Relaxed point defects in HfSnNi (F-43m)

Each is one defect in a periodic cell, named by the atoms that it adds and removes. Nearby atoms may have rearranged, and its site needn't be the most stable one. Unless it was free, the lattice is the bulk crystal's, which may come from another functional.

One Hf vacancy (Hf15Ni16Sn16, charge +2), relaxed in r2SCAN+rVV10:
47
Lattice="-6.056 6.056 -6.056 6.056 6.056 -6.056 -6.056 -6.056 -6.056" pbc="T T T"
Ni -7.515 4.595 -16.705
Hf -6.022 3.028 -15.136
Ni -4.518 4.522 -13.625
Sn -6.055 3.03 -12.112
Hf -3.024 3.028 -12.066
Sn -3.028 6.061 -12.111
Ni 1.458 1.464 -10.65
Ni -4.551 1.531 -10.584
Ni -1.536 4.545 -10.579
Hf -6.024 -3.023 -9.085
Hf -9.086 -0.046 -9.085
Sn -6.055 0.001 -9.086
Sn 0.001 0 -9.079
Hf -3.024 0.051 -9.085
Sn -9.109 2.997 -9.118
Hf -6.089 3.027 -9.086
Hf -0.035 3.034 -9.08
Sn -3.051 3.053 -9.064
Hf 3.033 6.01 -9.076
Hf -3.03 6.106 -9.079
Sn 0.002 6.056 -9.085
Ni -4.519 -1.512 -7.594
Ni -7.591 1.516 -7.594
Ni -1.535 1.536 -7.569
Ni 1.507 4.525 -7.589
Ni -1.504 7.589 -7.589
Ni -7.518 -4.589 -7.522
Ni -4.591 4.589 -7.525
Sn -6.057 -3.017 -6.058
Hf -3.033 -3.032 -6.107
Hf -6.056 0.001 -6.059
Sn -3.029 0.001 -6.055
Hf 0.001 0.001 -6.058
Sn -6.053 3.02 -6.058
Sn 0.001 3.031 -6.057
Hf 3.034 3.037 -6.106
Sn -3.05 6.054 -6.062
Hf 0 6.056 -6.057
Sn 3.048 6.058 -6.06
Hf -3.03 3.031 -6.011
Ni -1.536 -1.535 -4.543
Ni -4.521 1.515 -4.522
Ni 1.535 1.538 -4.542
Ni -1.506 4.527 -4.527
Sn 3.052 3.057 -3.061
Sn 0.002 0.001 -3.043
Sn -3.005 3.003 -3.006

One Hf vacancy (Hf15Ni16Sn16, charge -2, atomic moments summing to 1.5 μB), relaxed in r2SCAN+rVV10:
47
Lattice="-6.056 6.056 -6.056 6.056 6.056 -6.056 -6.056 -6.056 -6.056" pbc="T T T"
Hf -6.061 3.043 -15.148
Ni -7.57 1.514 -13.622
Ni -4.54 4.543 -13.633
Ni -1.511 7.566 -13.62
Hf -6.063 0.003 -12.111
Sn -2.956 0.005 -12.112
Sn -0.003 2.944 -12.113
Sn -6.053 3.029 -12.112
Hf -3.019 3.018 -12.113
Sn -3.028 6.054 -12.11
Ni -7.57 -1.509 -10.6
Ni -4.546 1.511 -10.602
Ni -1.514 4.54 -10.597
Ni -10.536 1.574 -10.548
Sn 0 0.002 -9.202
Hf -6.052 -3.035 -9.072
Hf -9.094 0.015 -9.094
Sn -6.054 0.001 -9.085
Hf -3.016 -0.006 -9.095
Hf -6.065 3.037 -9.075
Sn -3.022 3.022 -9.09
Hf 0.015 3.02 -9.091
Hf 3.036 6.047 -9.074
Hf -3.035 6.063 -9.07
Sn -0.002 6.059 -9.082
Sn -6.053 6.057 -9.042
Ni -4.54 -1.514 -7.568
Ni -1.513 1.518 -7.577
Ni -4.522 4.522 -7.594
Ni 1.51 4.55 -7.563
Ni 4.515 7.586 -7.595
Hf -6.054 -0.005 -6.056
Sn -3.025 0.006 -6.058
Hf 0.002 0.002 -6.076
Hf -3.034 3.043 -6.054
Sn -0.002 3.032 -6.054
Hf 3.037 3.037 -6.062
Sn -6.05 3.086 -6.056
Sn -3.125 6.056 -6.057
Hf -3.037 -3.033 -6.049
Ni -1.508 -1.506 -4.551
Ni -4.54 1.515 -4.542
Ni 1.513 1.513 -4.548
Ni 4.499 4.503 -4.517
Sn -3.011 -3.012 -3.018
Sn -3.034 3.035 -3.034
Sn 3.019 3.02 -3.025

One Hf vacancy (Hf15Ni16Sn16, charge +1, atomic moments summing to 0.9 μB), relaxed in r2SCAN+rVV10:
47
Lattice="-6.056 6.056 -6.056 6.056 6.056 -6.056 -6.056 -6.056 -6.056" pbc="T T T"
Hf -6.034 3.035 -15.139
Hf -3.033 6.035 -15.142
Ni -7.564 1.531 -13.638
Ni -4.522 4.526 -13.628
Ni -1.528 7.568 -13.637
Hf -6.06 0.002 -12.111
Sn -3.006 0.007 -12.115
Sn -6.053 3.031 -12.113
Hf -3.022 3.024 -12.076
Sn -3.028 6.055 -12.11
Ni -7.564 -1.524 -10.583
Ni -4.551 1.527 -10.586
Ni -1.53 4.544 -10.579
Hf -6.025 -3.027 -9.077
Sn -6.054 0.001 -9.083
Hf -3.021 0.032 -9.088
Sn -0.002 -0.002 -9.121
Sn -9.1 3.006 -9.111
Hf -6.093 3.032 -9.08
Sn -3.043 3.046 -9.069
Hf -0.013 3.029 -9.083
Hf 3.033 6.012 -9.075
Sn -6.052 6.056 -9.095
Hf -3.03 6.102 -9.074
Sn 0 6.058 -9.083
Sn 3.043 9.065 -9.067
Ni -4.522 -1.512 -7.585
Ni -1.53 1.536 -7.572
Ni 1.508 4.532 -7.58
Ni -4.578 4.578 -7.538
Sn -6.063 -3.046 -6.063
Hf -3.033 -3.03 -6.083
Hf -6.054 -0.004 -6.056
Sn -3.026 0.004 -6.058
Hf 0.002 0.002 -6.068
Sn -6.046 3.029 -6.062
Sn -0.001 3.031 -6.055
Hf 3.035 3.036 -6.095
Sn -3.064 6.049 -6.065
Hf -3.03 3.037 -6.016
Ni -4.567 -4.565 -4.572
Ni 4.572 4.573 -4.583
Ni -1.526 -1.523 -4.548
Ni -4.526 1.514 -4.525
Ni 1.528 1.53 -4.546
Sn 3.045 3.051 -3.056
Ni -1.481 1.475 -1.482

One Hf vacancy (Hf15Ni16Sn16, charge -1, atomic moments summing to 2.4 μB), relaxed in r2SCAN+rVV10:
47
Lattice="-6.056 6.056 -6.056 6.056 6.056 -6.056 -6.056 -6.056 -6.056" pbc="T T T"
Ni -4.536 4.539 -13.626
Sn -6.056 3.028 -12.112
Hf -3.02 3.023 -12.103
Sn -3.027 6.06 -12.112
Ni -4.546 1.517 -10.599
Ni -1.519 4.544 -10.596
Hf -6.049 -3.032 -9.078
Hf -9.092 -0.01 -9.093
Sn -6.056 0.002 -9.086
Hf -3.02 0.012 -9.092
Sn 0 0.001 -9.131
Sn -9.086 3.024 -9.091
Hf -6.061 3.036 -9.078
Sn -3.027 3.03 -9.085
Hf -0.007 3.025 -9.089
Hf -3.035 6.068 -9.075
Sn 0.001 6.058 -9.083
Hf 0.008 9.091 -9.09
Ni -4.536 -1.512 -7.577
Ni -7.575 1.515 -7.577
Ni -1.519 1.519 -7.57
Ni -4.53 4.533 -7.582
Ni 1.51 4.542 -7.573
Ni -1.509 7.572 -7.573
Sn -6.057 -3.071 -6.057
Hf -3.037 -3.036 -6.07
Hf -6.056 0.001 -6.059
Sn -3.028 0.001 -6.055
Hf 0.001 0.001 -6.057
Sn 0.001 3.031 -6.056
Hf 3.038 3.041 -6.069
Sn -6.054 3.073 -6.058
Sn -3.092 6.055 -6.06
Hf 0 6.057 -6.058
Sn 3.093 6.059 -6.058
Hf -3.035 3.037 -6.048
Ni -4.535 -4.535 -4.538
Ni -1.519 -1.518 -4.544
Ni -4.536 1.515 -4.54
Ni 1.52 1.521 -4.544
Ni -1.509 4.541 -4.543
Ni 4.535 4.537 -4.537
Hf -3.019 -0.009 -3.018
Sn 0.001 0.001 -2.987
Sn -3.028 3.027 -3.028
Sn 3.03 3.033 -3.034
Ni -1.524 1.525 -1.525

One Sn vacancy (Hf16Ni16Sn15, charge -4), relaxed in r2SCAN+rVV10:
47
Lattice="-6.056 6.056 -6.056 6.056 6.056 -6.056 -6.056 -6.056 -6.056" pbc="T T T"
Ni -7.583 1.527 -13.608
Ni -4.526 4.566 -13.643
Ni -1.466 7.512 -13.573
Hf -6.098 0.041 -12.075
Sn -3.06 0.013 -12.102
Hf -3.027 3.028 -12.119
Sn -6.047 3.059 -12.122
Sn -2.995 6.044 -12.1
Hf -9.083 3.028 -11.918
Ni -10.642 1.456 -10.661
Ni -7.582 -1.492 -10.59
Ni -4.573 1.531 -10.585
Ni -1.482 4.524 -10.583
Sn -6.047 -0.007 -9.056
Hf -3.026 0 -9.087
Sn -0.007 -0.007 -9.118
Hf -9.081 0.199 -9.088
Hf -6.267 3.026 -9.089
Sn -3.029 3.028 -9.088
Hf 0.21 3.029 -9.088
Hf -3.029 6.055 -9.087
Sn -0.007 6.063 -9.056
Hf 0.001 9.085 -9.089
Ni -4.526 -1.527 -7.551
Ni -1.482 1.535 -7.595
Ni -4.575 4.521 -7.596
Ni 1.465 4.598 -7.519
Hf 3.027 3.028 -6.259
Sn -6.063 -3.058 -6.067
Sn -2.996 0.016 -6.072
Hf 0.041 0.041 -6.103
Sn -6.049 2.998 -6.052
Hf -3.028 3.029 -6.065
Sn -0.007 3.06 -6.053
Sn -3.06 6.041 -6.074
Hf -6.014 -0.043 -6.018
Ni -1.469 -1.457 -4.605
Ni 1.525 1.525 -4.57
Ni 4.529 4.53 -4.57
Ni -4.531 1.492 -4.535
Sn 0.006 0.007 -3.062
Hf -3.03 -0.199 -3.032
Sn -3.028 3.029 -3.031
Hf 0 3.028 -3.032
Sn 3.028 3.028 -3.03
Ni -1.529 1.49 -1.531
Hf -0.042 -0.042 -0.046

One Sn vacancy (Hf16Ni16Sn15, charge -1, atomic moments summing to 0.7 μB), relaxed in r2SCAN+rVV10:
47
Lattice="-6.056 6.056 -6.056 6.056 6.056 -6.056 -6.056 -6.056 -6.056" pbc="T T T"
Ni -7.571 1.517 -13.622
Ni -4.532 4.552 -13.64
Hf -3.021 9.076 -12.236
Hf -6.057 0.007 -12.11
Sn -3.025 0.002 -12.108
Sn -6.053 3.03 -12.119
Hf -3.031 3.028 -12.119
Sn -3.025 6.051 -12.104
Sn 0.004 9.078 -12.107
Hf -9.076 3.032 -12.016
Ni -7.573 -1.507 -10.598
Ni -4.555 1.52 -10.594
Ni 1.479 1.487 -10.63
Ni -1.509 4.532 -10.59
Ni -1.512 10.595 -10.615
Sn -6.053 -0.001 -9.083
Hf -3.03 -0.002 -9.09
Sn 0.002 0.003 -9.084
Hf -9.071 0.093 -9.082
Hf -6.154 3.023 -9.085
Sn -3.042 3.028 -9.086
Hf 0.047 3.031 -9.085
Hf -3.032 6.056 -9.088
Sn 0 6.058 -9.093
Sn -3.024 9.084 -9.093
Hf 0 9.085 -9.088
Ni -4.533 -1.523 -7.564
Ni -1.508 1.523 -7.585
Ni -4.558 4.534 -7.583
Ni -7.533 1.473 -7.541
Ni 1.473 4.576 -7.547
Sn -6.058 -3.022 -6.062
Hf -6.045 -0.012 -6.05
Sn -3.028 0.007 -6.069
Hf 0.007 0.008 -6.069
Hf -3.03 3.029 -6.06
Sn -0.001 3.024 -6.051
Hf -6.056 6.049 -6.068
Sn -3.025 6.053 -6.066
Ni -1.484 -1.48 -4.58
Ni 1.519 1.519 -4.559
Ni -4.532 1.507 -4.539
Hf -3.025 -0.085 -3.038
Sn 0 0.001 -3.036
Sn -3.024 3.03 -3.031
Hf 0.006 3.028 -3.032
Ni -1.517 1.506 -1.524

One Sn vacancy (Hf16Ni16Sn15, charge -3, atomic moments summing to 0.7 μB), relaxed in r2SCAN+rVV10:
47
Lattice="-6.056 6.056 -6.056 6.056 6.056 -6.056 -6.056 -6.056 -6.056" pbc="T T T"
Sn -6.066 6.044 -15.166
Ni -7.587 1.531 -13.608
Ni -4.535 4.556 -13.636
Hf -6.093 0.033 -12.085
Sn -3.053 0.01 -12.103
Sn -6.052 3.043 -12.116
Hf -3.023 3.03 -12.12
Sn -3.009 6.056 -12.111
Hf -9.095 3.014 -11.925
Ni -7.582 -1.5 -10.591
Ni -10.643 1.451 -10.65
Ni -4.557 1.526 -10.587
Ni -1.486 4.533 -10.591
Sn -6.049 -0.006 -9.074
Hf -3.023 -0.002 -9.085
Hf -9.093 0.142 -9.101
Hf -6.157 3.024 -9.088
Sn -3.007 3.028 -9.087
Hf 0.184 3.029 -9.088
Hf 3.014 5.919 -9.075
Hf -3.024 6.057 -9.089
Sn -0.01 6.065 -9.064
Hf -0.005 9.085 -9.088
Ni -4.531 -1.525 -7.552
Ni -1.485 1.524 -7.586
Ni -4.559 4.525 -7.593
Ni -7.522 1.468 -7.545
Ni 1.465 4.604 -7.531
Hf 3.017 3.041 -6.257
Sn -6.063 -3.053 -6.065
Sn -3.01 0.003 -6.061
Hf 0.023 0.025 -6.085
Sn -6.054 3.011 -6.056
Hf -3.024 3.028 -6.061
Sn -0.005 3.055 -6.055
Sn -3.053 6.044 -6.072
Hf -6.032 -0.027 -6.037
Ni -1.467 -1.467 -4.579
Ni 1.519 1.523 -4.57
Ni 4.525 4.527 -4.571
Ni -4.539 1.5 -4.541
Sn 0.006 0.006 -3.043
Sn -3.031 3.03 -3.03
Hf 0.004 3.029 -3.033
Sn 3.024 3.028 -3.033
Ni -1.528 1.498 -1.53
Hf -0.035 -0.034 -0.035

One interstitial Ni atom (Hf16Ni17Sn16, charge +3, atomic moments summing to 1.3 μB), relaxed in r2SCAN+rVV10:
49
Lattice="-6.056 6.056 -6.056 6.056 6.056 -6.056 -6.056 -6.056 -6.056" pbc="T T T"
Sn -6.028 6.017 -15.116
Ni -1.513 1.511 -13.588
Ni -4.547 4.544 -13.634
Hf -3.073 3.071 -12.153
Hf -6.067 0.007 -12.102
Hf -9.073 3.022 -12.105
Sn -6.058 3.029 -12.116
Sn -3.026 6.056 -12.115
Hf -0.003 6.07 -12.105
Hf -3.024 9.067 -12.106
Ni -1.513 -1.478 -10.602
Ni -4.503 1.511 -10.598
Ni -1.512 1.507 -10.609
Ni 1.475 1.514 -10.598
Ni -7.57 4.539 -10.599
Ni -1.512 4.505 -10.602
Hf -9.077 0.003 -9.084
Sn -6.057 -0.004 -9.082
Sn -9.078 3.026 -9.084
Hf -6.063 3.023 -9.085
Sn -3.049 3.06 -9.059
Sn -6.055 6.054 -9.091
Hf -3.026 6.073 -9.083
Sn 0.004 6.05 -9.085
Sn -3.027 9.084 -9.085
Hf -0.002 9.066 -9.083
Hf -3.071 -0.037 -9.043
Hf 0.042 3.063 -9.044
Ni -4.544 -1.52 -7.567
Ni -7.569 1.512 -7.569
Ni -1.512 1.512 -7.603
Ni -4.534 4.535 -7.579
Ni 1.519 4.544 -7.567
Ni -1.513 7.568 -7.569
Sn -6.024 -2.997 -6.095
Sn -3.027 -0.007 -6.059
Sn -6.055 3.022 -6.058
Sn 0.003 3.03 -6.06
Hf -6.01 6.008 -6.101
Sn 3 6.018 -6.093
Sn -3.021 6.051 -6.061
Hf -0.001 0.002 -6.042
Hf -3.027 3.024 -6.04
Ni -4.54 1.509 -4.543
Ni 1.515 1.515 -4.545
Ni -1.512 4.542 -4.543
Hf -3.025 0.002 -3.041
Sn -3.025 3.027 -3.033
Hf -0.002 3.024 -3.041

Hf in place of one Ni atom (Hf17Ni15Sn16, charge +4), loosely relaxed in r2SCAN+rVV10:
48
Lattice="-6.056 6.056 -6.056 6.056 6.056 -6.056 -6.056 -6.056 -6.056" pbc="T T T"
Sn -6.096 5.997 -15.089
Hf -2.897 5.893 -14.983
Ni -4.536 4.503 -13.595
Sn -3.048 0.014 -12.096
Sn -6.034 3.011 -12.094
Hf -3.044 3.031 -12.121
Sn -3.05 6.072 -12.086
Hf -3.002 9.101 -12.101
Ni -4.541 1.512 -10.603
Ni -1.537 4.566 -10.595
Ni -4.541 7.569 -10.605
Ni -1.538 10.567 -10.609
Sn -6.033 0.022 -9.104
Hf -3.043 -0.01 -9.08
Hf -6.039 3.036 -9.079
Sn -3.05 3.005 -9.106
Hf -3.004 6.038 -9.106
Sn -6.032 6.071 -9.122
Sn 0.029 6.087 -9.101
Sn 3.001 9.05 -9.101
Hf -0.026 9.066 -9.069
Sn 3.069 3.081 -9.035
Hf -0.132 3.19 -8.924
Ni -4.535 -1.481 -7.613
Ni -4.548 4.505 -7.611
Ni -1.491 7.575 -7.601
Ni -7.541 1.506 -7.547
Ni -1.541 1.519 -7.547
Ni 1.511 4.577 -7.539
Hf -2.901 -2.872 -6.22
Hf -6.179 5.897 -6.219
Sn -6.095 -2.97 -6.12
Hf -6.074 0.019 -6.074
Hf -3.008 3.007 -6.074
Sn -2.988 5.995 -6.12
Hf 0.018 6.051 -6.064
Sn -3.048 0.029 -6.041
Hf -0.022 -0.019 -6.043
Sn -6.034 2.994 -6.042
Sn 0.026 3.011 -6.029
Ni -1.487 -1.487 -4.553
Hf -4.542 -4.542 -4.544
Ni -4.541 1.512 -4.545
Ni -1.491 4.515 -4.539
Sn 3.003 3.011 -3.067
Hf -3 0.014 -3.013
Hf -0.024 3.044 -3.049
Ni -1.536 1.506 -1.546

Hf in place of one Ni atom (Hf17Ni15Sn16, charge -1, atomic moments summing to 0.8 μB), loosely relaxed in r2SCAN+rVV10:
48
Lattice="-6.056 6.056 -6.056 6.056 6.056 -6.056 -6.056 -6.056 -6.056" pbc="T T T"
Sn -6.1 6.006 -15.097
Hf -2.937 5.954 -15.046
Ni -4.562 4.5 -13.591
Ni -1.502 7.56 -13.589
Sn -0.108 3.107 -12.2
Sn -3.075 0.017 -12.093
Sn -6.035 3.008 -12.092
Hf -3.06 3.037 -12.127
Sn -3.066 6.069 -12.087
Hf -0.033 6.059 -12.123
Sn 0.001 9.045 -12.095
Ni -4.559 1.512 -10.602
Ni -1.565 4.576 -10.589
Ni 1.493 7.566 -10.599
Sn -6.051 0.018 -9.102
Hf -3.042 -0.012 -9.076
Hf -6.069 3.032 -9.074
Sn -3.074 3.007 -9.104
Hf -3.033 6.041 -9.09
Sn 0.001 6.08 -9.098
Hf 3.024 6.055 -9.075
Hf -0.038 9.075 -9.073
Sn 2.987 9.055 -9.1
Hf -0.138 3.129 -8.966
Sn 3.063 3.079 -9.005
Ni -4.555 -1.465 -7.627
Ni -4.566 4.491 -7.615
Ni -1.505 7.565 -7.605
Ni 4.487 7.555 -7.613
Ni -1.553 1.513 -7.541
Ni 1.49 4.582 -7.524
Hf -2.89 -2.89 -6.203
Hf 5.919 5.935 -6.163
Hf -0.036 -0.014 -6.056
Hf -3.03 3.013 -6.07
Sn -2.992 5.972 -6.11
Hf -0.014 6.041 -6.065
Sn -3.067 0.038 -6.042
Sn 0.002 3.009 -6.021
Hf 3.027 3.036 -6.047
Hf -4.554 -4.489 -4.599
Ni -1.502 -1.484 -4.544
Ni 1.493 1.508 -4.545
Ni -1.504 4.499 -4.539
Ni 4.502 4.505 -4.547
Sn 0.001 0.012 -3.057
Sn 2.986 3.013 -3.07
Hf -0.036 3.034 -3.04

Ni in place of one Hf atom (Hf15Ni17Sn16, charge -1, atomic moments summing to 2.8 μB), loosely relaxed in r2SCAN+rVV10:
48
Lattice="-6.056 6.056 -6.056 6.056 6.056 -6.056 -6.056 -6.056 -6.056" pbc="T T T"
Hf -3.048 6.04 -15.155
Ni -4.546 4.529 -13.635
Hf -9.089 3.017 -12.133
Sn -6.062 3.016 -12.118
Hf -3.033 3.013 -12.11
Hf -6.062 6.048 -12.116
Sn -3.033 6.046 -12.118
Hf -3.024 9.081 -12.135
Ni -4.549 1.505 -10.602
Ni 1.482 1.493 -10.628
Ni -7.581 4.524 -10.606
Ni -1.525 4.532 -10.601
Ni 1.51 7.56 -10.598
Ni -1.51 10.6 -10.613
Sn -6.067 -0.012 -9.093
Hf -3.03 -0.003 -9.097
Sn -0.013 -0.01 -9.134
Hf -6.076 3.021 -9.079
Sn -3.046 3.028 -9.08
Hf -0.02 3.017 -9.085
Sn -0.007 6.046 -9.083
Hf 3.031 6.032 -9.076
Hf -3.042 6.058 -9.091
Sn -3.024 9.085 -9.104
Hf 0.002 9.077 -9.098
Sn 3.03 9.062 -9.078
Sn -6.064 6.041 -9.041
Ni -4.544 -1.519 -7.584
Ni -7.585 1.504 -7.587
Ni -1.525 1.508 -7.578
Ni -4.552 4.548 -7.567
Ni 1.506 4.529 -7.579
Ni -1.521 7.559 -7.577
Sn -6.061 -3.054 -6.063
Hf -6.064 0.002 -6.064
Sn -3.033 -0.01 -6.057
Hf -3.048 3.017 -6.054
Sn -0.012 3.025 -6.058
Sn -6.068 3.078 -6.068
Sn -3.093 6.05 -6.066
Hf -0.003 6.048 -6.061
Sn 3.084 6.044 -6.061
Ni 1.51 1.512 -4.552
Ni -1.529 4.532 -4.549
Sn -3.048 -3.049 -3.049
Hf 0.006 3.015 -3.035
Ni -1.502 1.49 -1.505
Ni -0.03 0.03 -0.06

Ni in place of one Sn atom (Hf16Ni17Sn15, charge -2, atomic moments summing to 1.7 μB), loosely relaxed in r2SCAN+rVV10:
48
Lattice="-6.056 6.056 -6.056 6.056 6.056 -6.056 -6.056 -6.056 -6.056" pbc="T T T"
Hf -6.064 3.021 -15.13
Hf -3.043 6.193 -15.121
Ni -7.584 1.509 -13.605
Ni -4.548 4.547 -13.618
Ni -1.497 7.542 -13.608
Hf -6.079 0.009 -12.089
Sn -3.052 0.003 -12.09
Sn -6.06 3.028 -12.103
Hf -3.036 3.02 -12.104
Sn -0.012 3.011 -12.106
Sn -3.024 6.043 -12.093
Hf 0.008 6.033 -12.09
Sn -0.001 9.061 -12.095
Ni -7.581 -1.509 -10.587
Ni -4.566 1.517 -10.579
Ni 1.49 1.501 -10.592
Ni -7.559 4.542 -10.599
Ni -1.508 4.529 -10.583
Ni 1.512 7.545 -10.584
Hf -6.062 -3.036 -9.074
Sn -6.06 -0.01 -9.066
Hf -3.035 -0.009 -9.076
Sn -0.016 -0.017 -9.087
Ni -9.106 3.004 -9.12
Hf -6.2 3.034 -9.06
Sn -3.037 3.022 -9.072
Hf 0.115 3.016 -9.068
Hf 3.035 5.886 -9.059
Hf -3.037 6.051 -9.075
Sn -0.01 6.054 -9.065
Sn 3.021 9.072 -9.071
Ni -1.509 1.51 -7.565
Ni -4.564 4.53 -7.566
Ni 4.533 7.546 -7.562
Ni -4.545 -1.525 -7.549
Ni 1.477 4.554 -7.549
Hf 3.028 3.029 -6.226
Hf 0.008 0.008 -6.062
Sn -3.046 6.041 -6.051
Hf 6.033 6.032 -6.062
Sn -3.026 0 -6.049
Hf -3.036 3.021 -6.044
Sn -0.01 3.033 -6.041
Hf -3.037 -3.033 -5.905
Ni 1.514 1.514 -4.556
Ni 4.529 4.529 -4.555
Sn 0.002 0.004 -3.034
Sn 3.021 3.022 -3.03

Ni in place of one Sn atom (Hf16Ni17Sn15, charge -1, atomic moments summing to 1 μB), loosely relaxed in r2SCAN+rVV10:
48
Lattice="-6.056 6.056 -6.056 6.056 6.056 -6.056 -6.056 -6.056 -6.056" pbc="T T T"
Hf -3.031 6.168 -15.117
Ni -7.579 1.508 -13.608
Ni -4.546 4.546 -13.62
Ni -1.511 7.559 -13.614
Hf -3.024 9.075 -12.226
Hf -6.064 -0.003 -12.099
Sn -3.039 -0.003 -12.098
Sn -6.061 3.023 -12.106
Hf -3.037 3.019 -12.105
Sn -0.013 3.024 -12.105
Sn -3.033 6.042 -12.095
Hf 0 6.042 -12.096
Sn -0.004 9.069 -12.096
Hf -0.007 12.101 -12.108
Ni -7.575 -1.512 -10.59
Ni -4.564 1.512 -10.585
Ni 1.501 1.518 -10.581
Ni -7.568 4.529 -10.595
Ni -1.518 4.532 -10.587
Ni 1.51 7.547 -10.585
Hf -6.064 -3.036 -9.074
Sn -6.061 -0.012 -9.072
Hf -3.038 -0.007 -9.074
Sn -0.013 -0.013 -9.072
Ni -9.099 3.007 -9.108
Hf -6.182 3.029 -9.066
Sn -3.045 3.022 -9.074
Hf 0.063 3.025 -9.074
Hf 3.03 5.904 -9.076
Hf -3.038 6.052 -9.074
Sn -0.01 6.052 -9.075
Hf -0.005 9.076 -9.076
Sn 3.023 9.069 -9.073
Ni -4.545 -1.523 -7.553
Ni -1.515 1.511 -7.566
Ni -4.563 4.534 -7.562
Ni 1.489 4.529 -7.559
Ni 4.536 7.544 -7.561
Sn -3.033 0.002 -6.051
Hf -0.001 -0.001 -6.055
Hf -3.039 3.02 -6.046
Sn -0.01 3.018 -6.044
Sn -3.03 6.044 -6.048
Hf -3.034 -3.021 -5.938
Ni 1.512 1.512 -4.548
Ni 4.536 4.536 -4.547
Sn -0.002 0.002 -3.028
Sn 3.023 3.023 -3.025

Ni in place of one Sn atom (Hf16Ni17Sn15, charge -3, atomic moments summing to 0.9 μB), loosely relaxed in r2SCAN+rVV10:
48
Lattice="-6.056 6.056 -6.056 6.056 6.056 -6.056 -6.056 -6.056 -6.056" pbc="T T T"
Sn -3.034 3.022 -15.127
Hf -3.039 6.273 -15.128
Ni -7.582 1.508 -13.606
Ni -4.539 4.561 -13.628
Ni -1.477 7.536 -13.576
Hf -6.093 0.014 -12.075
Sn -3.062 0.003 -12.09
Sn -6.052 3.039 -12.113
Hf -3.036 3.021 -12.107
Sn -0.015 3.006 -12.112
Sn -3.012 6.041 -12.092
Hf 0.019 6.027 -12.077
Hf -6.036 6.07 -12.131
Sn 0.003 9.055 -12.09
Hf -9.081 3.01 -11.93
Ni -7.588 -1.496 -10.58
Ni -4.57 1.517 -10.578
Ni 1.463 1.491 -10.629
Ni -1.504 4.524 -10.579
Ni -7.538 4.555 -10.63
Ni 1.518 7.537 -10.578
Sn -6.059 -0.009 -9.05
Hf -3.035 -0.01 -9.075
Sn -0.014 -0.015 -9.099
Hf -6.239 3.026 -9.071
Sn -3.038 3.02 -9.072
Hf 0.148 3.009 -9.063
Hf 3.038 5.831 -9.057
Hf -3.037 6.047 -9.076
Sn -0.008 6.049 -9.055
Sn -6.055 6.055 -9.099
Sn -3.034 9.076 -9.081
Hf -0.003 9.076 -9.075
Ni -1.506 1.511 -7.567
Ni -4.57 4.523 -7.572
Ni 4.526 7.538 -7.568
Ni -4.541 -1.528 -7.547
Ni 1.459 4.558 -7.524
Hf 3.022 3.025 -6.242
Sn -3.017 -0.001 -6.051
Sn -3.06 6.038 -6.056
Hf 6.021 6.026 -6.075
Hf -3.036 3.021 -6.043
Sn -0.017 3.041 -6.034
Ni 1.514 1.514 -4.555
Ni 4.527 4.528 -4.555
Ni -3.052 -3.033 -3.051
Hf -0.012 3.02 -3.019
